Relaxed surfaces of NaPaO3 (Pnma)

Miller indices refer to the conventional cell with roughly a = 6.0 Å, b = 8.3 Å, c = 5.8 Å. A slab's termination, or an adsorbate's site, needn't be the most stable one. Unless it was free, the lattice is the bulk crystal's, which may come from another functional.

A (010) slab (8 Na, 24 O and 8 Pa atoms), relaxed in r2SCAN:
40
Lattice="5.8062 0 0 0 5.9708 0 0 0 32.2163" pbc="T T F"
Na 2.994 5.859 7.874
O 0.799 0.056 8.036
O 4.222 4.376 9.212
O 4.003 1.338 9.289
Pa 5.769 5.968 9.797
Pa 2.852 2.963 9.95
O 1.281 1.66 10.507
O 1.556 4.532 10.469
Na 2.788 0.168 11.917
O 5.139 5.763 11.889
O 3.6 2.787 11.966
Na 0.102 3.212 11.996
O 1.14 1.818 13.601
O 1.752 4.793 13.58
Pa 5.786 0.02 13.994
Pa 2.915 3 14.041
O 4.026 1.189 14.491
O 4.684 4.183 14.479
O 0.576 0.249 16.091
Na 5.794 2.795 16.104
O 2.327 3.235 16.125
Na 2.915 5.781 16.113
O 4.025 1.198 17.738
O 4.683 4.174 17.725
Pa 5.794 0.015 18.176
Pa 2.923 3.006 18.223
O 1.151 1.808 18.636
O 1.764 4.803 18.615
Na 2.801 0.226 20.221
O 3.57 2.778 20.328
Na 0.115 3.153 20.299
O 5.11 5.773 20.25
O 1.347 1.547 21.747
O 1.622 4.645 21.71
Pa 0.052 5.949 22.267
Pa 2.94 2.983 22.419
O 4.707 4.323 22.927
O 4.487 1.39 23.005
O 2.104 3.042 24.18
Na 5.715 2.874 24.343

A (010) slab (8 Na, 24 O and 8 Pa atoms), relaxed in r2SCAN with the first 14 atoms held:
40
Lattice="5.8062 0 0 0 5.9708 0 0 0 30.581" pbc="T T F"
Pa 0 0 12.383
Pa 2.903 2.985 12.383
O 1.125 1.808 12.838
O 1.778 4.793 12.838
Na 2.866 0.21 14.473
O 3.504 2.745 14.473
Na 0.037 3.196 14.473
O 5.206 5.73 14.473
O 1.125 1.808 16.108
O 1.778 4.793 16.108
Pa 0 0 16.562
Pa 2.903 2.985 16.562
O 4.028 1.178 17.017
O 4.681 4.163 17.017
O 1.232 1.698 7.679
O 1.671 4.683 7.679
Pa 0.062 0 8.224
Pa 2.841 2.986 8.224
O 4.174 1.317 8.583
O 4.536 4.303 8.583
O 0.662 0.211 10.214
O 2.241 3.196 10.214
Na 5.692 2.761 10.328
Na 3.017 5.746 10.328
O 4.096 1.251 11.808
O 4.613 4.236 11.808
O 0.609 0.255 18.564
O 2.294 3.241 18.564
Na 5.768 2.749 18.737
Na 2.941 5.734 18.737
O 4.03 1.206 20.187
O 4.679 4.192 20.187
Pa 5.798 0.025 20.754
Pa 2.911 3.01 20.754
O 1.041 1.908 21.151
O 1.862 4.893 21.151
O 3.471 2.659 22.635
O 5.238 5.644 22.635
Na 3.05 0.329 22.696
Na 5.659 3.314 22.696

A (101) slab (12 Na, 36 O and 12 Pa atoms), relaxed in r2SCAN:
60
Lattice="8.3284 0 0 0 8.3582 0 0 0 28.3341" pbc="T T F"
Na 6.73 6.269 7.903
Na 1.621 6.269 7.965
O 8.207 4.684 8.099
O 8.207 7.854 8.099
O 4.981 6.269 9.399
O 2.495 4.659 9.52
O 2.495 7.878 9.52
O 0.536 2.09 9.639
Pa 0.261 0.019 9.962
Pa 0.261 4.16 9.962
Pa 4.412 4.216 10.056
Pa 4.412 8.322 10.056
O 3.975 2.09 10.242
O 6.37 0.302 10.556
O 6.37 3.877 10.556
O 0.092 6.269 10.591
Na 2.176 6.269 11.93
Na 6.537 6.269 12.006
O 0.761 0.402 12.086
O 0.761 3.777 12.086
O 3.975 4.688 12.085
O 3.975 7.85 12.085
Na 2.447 2.09 12.168
Na 6.696 2.09 12.167
O 4.742 2.09 13.545
O 6.572 4.62 13.714
O 6.572 7.917 13.714
O 0.92 6.269 13.925
Pa 0.349 0 14.167
Pa 4.513 0 14.167
Pa 0.349 4.179 14.167
Pa 4.513 4.179 14.167
O 8.107 2.09 14.409
O 2.455 0.441 14.62
O 2.455 3.738 14.62
O 4.285 6.269 14.79
O 5.052 0.509 16.249
O 5.052 3.671 16.249
O 8.265 4.581 16.248
Na 2.331 6.269 16.167
Na 6.58 6.269 16.166
O 8.265 7.956 16.248
Na 2.489 2.09 16.328
Na 6.851 2.09 16.404
O 0.607 2.09 17.743
O 2.656 4.481 17.778
O 2.656 8.056 17.778
O 5.052 6.269 18.092
Pa 4.615 0.036 18.278
Pa 4.615 4.143 18.278
Pa 0.437 4.198 18.372
Pa 0.437 8.339 18.372
O 0.163 6.269 18.696
O 6.532 0.48 18.814
O 6.532 3.699 18.814
O 4.046 2.09 18.935
O 0.82 0.505 20.235
O 0.82 3.675 20.235
Na 2.297 2.09 20.431
Na 7.406 2.09 20.369

A (001) slab (8 Na, 24 O and 8 Pa atoms), relaxed in r2SCAN:
40
Lattice="5.9708 0 0 0 8.3582 0 0 0 26.4594" pbc="T T F"
O 4.861 0.107 8.097
O 4.861 4.072 8.097
O 2.714 6.269 8.169
Na 0.181 6.269 8.566
Na 0.092 2.09 8.738
O 2.579 2.09 8.822
Pa 3.097 4.24 8.884
Pa 3.097 8.297 8.884
O 1.282 4.54 9.99
O 1.282 7.997 9.99
O 4.099 4.611 10.789
O 4.099 7.926 10.789
O 5.684 2.09 11.143
Pa 0.002 0.005 11.752
Pa 0.002 4.174 11.752
Na 2.764 6.269 11.809
Na 3.251 2.09 11.956
O 0.262 6.269 12.329
O 1.77 0.481 12.923
O 1.77 3.698 12.923
O 4.756 0.481 13.536
O 4.756 3.698 13.536
O 3.248 6.269 14.131
Na 0.265 2.09 14.504
Na 5.749 6.269 14.65
Pa 2.988 0.005 14.707
Pa 2.988 4.174 14.707
O 2.699 2.09 15.316
O 1.114 4.611 15.67
O 1.114 7.926 15.67
O 4.267 4.54 16.469
O 4.267 7.997 16.469
O 5.564 2.09 17.638
Pa 0.112 4.24 17.575
Pa 0.112 8.297 17.575
Na 3.077 2.09 17.721
Na 3.166 6.269 17.893
O 5.699 6.269 18.291
O 1.876 0.107 18.363
O 1.876 4.072 18.363

A (100) slab (8 Na, 24 O and 8 Pa atoms), relaxed in r2SCAN:
40
Lattice="5.8062 0 0 0 8.3582 0 0 0 26.8115" pbc="T T F"
O 1.154 4.369 8.018
O 1.154 8.168 8.018
Na 0 6.269 8.604
O 3.511 6.269 8.58
Na 0.175 2.09 8.877
Pa 2.833 4.229 8.975
Pa 2.833 8.308 8.975
O 2.475 2.09 9.162
O 4.652 0.388 10.03
O 4.652 3.791 10.03
O 1.814 4.612 10.851
O 1.814 7.925 10.851
Na 2.894 2.09 11.736
O 5.156 6.269 11.766
Pa 5.774 4.201 11.898
Pa 5.774 8.336 11.898
O 0.525 2.09 12.059
Na 2.83 6.269 12.226
O 4.012 0.433 13.081
O 4.012 3.746 13.081
O 1.108 4.612 13.731
O 1.108 7.925 13.731
Na 5.733 2.09 14.586
O 3.428 6.269 14.753
Pa 2.871 0.022 14.914
Pa 2.871 4.157 14.914
O 2.253 2.09 15.045
Na 5.797 6.269 15.076
O 4.717 0.433 15.96
O 4.717 3.746 15.96
O 1.749 4.567 16.781
O 1.749 7.97 16.781
O 5.379 6.269 17.65
Pa 5.736 0.05 17.836
Pa 5.736 4.129 17.836
Na 3.078 6.269 17.935
O 0.608 2.09 18.232
Na 2.903 2.09 18.207
O 4.057 0.19 18.793
O 4.057 3.989 18.793

A (121) slab (16 Na, 48 O and 16 Pa atoms), relaxed in r2SCAN:
80
Lattice="8.3284 0 0 -0.2328 11.7969 0 0 0 26.9245" pbc="T T F"
O 7.584 10.275 8.013
O 3.883 1.837 8.198
O 4.223 7.763 8.166
O 8.02 4.043 8.274
O 2.075 5.684 8.396
Na 2.086 3.181 8.848
O 1.992 11.183 8.935
Na 6.093 2.993 9
Na 6.189 8.786 9.044
Pa -0.137 11.772 9.04
Pa 4.258 0.16 9.102
Pa 0.024 5.8 9.052
Pa 4.082 6.069 9.099
Na 2.267 8.87 9.065
O 6.372 0.706 9.214
O 6.234 6.052 9.487
O 0.309 7.735 9.976
O 3.894 4.226 10.177
O 4.492 10.141 10.167
O 0.73 1.651 10.252
O 0.465 4.827 10.945
O 3.509 7.214 10.859
O 7.923 10.669 10.91
O 4.001 1.109 11.054
O 6.362 3.001 11.385
Na 6.316 0.15 11.826
Na 2.031 0.091 11.922
O 6.244 8.252 11.883
Pa 0.008 8.841 11.932
Pa 0.121 2.968 11.971
Pa 4.288 3.024 12.019
Na 6.483 5.842 12.022
Pa 4.173 8.92 12
O 2.084 9.499 12.055
Na 2.25 5.79 12.213
O 2.197 3.043 12.607
O 8.094 1.153 13.088
O 4.544 4.904 13.073
O 0.428 7.072 13.085
O 4.762 10.583 13.253
O 7.847 4.245 13.672
O 4.748 1.878 13.837
O 3.852 7.756 13.84
O 8.065 9.924 13.852
O 2.083 11.785 14.318
Na 2.031 9.037 14.711
Pa 0.226 0.007 14.905
O 2.197 5.329 14.87
Pa 0.108 5.908 14.924
Na 6.126 8.986 14.903
Pa 4.393 0.063 14.953
Na 2.482 2.94 15.002
Pa 4.273 5.987 14.992
O 6.365 6.576 15.042
Na 6.526 2.881 15.098
O 6.48 0.03 15.54
O 0.513 1.922 15.87
O 4.686 4.159 16.015
O 3.816 10 15.979
O 0.772 7.614 16.066
O 3.783 1.38 16.672
O 0.387 10.602 16.748
O 8.118 4.686 16.758
O 3.971 7.093 16.949
O 6.375 8.775 17.438
O 6.47 2.325 17.711
Pa 0.255 2.871 17.822
Pa 0.199 8.759 17.826
Na 6.749 0.037 17.924
Pa 4.417 3.056 17.884
Na 2.014 5.958 17.859
Na 6.42 6.042 17.881
Pa 4.257 9.028 17.872
O 2.288 3.645 17.99
Na 2.194 11.647 18.076
O 2.205 9.144 18.528
O 0.63 1.194 18.726
O 4.589 10.784 18.65
O 0.058 7.065 18.758
O 5.025 4.553 18.911
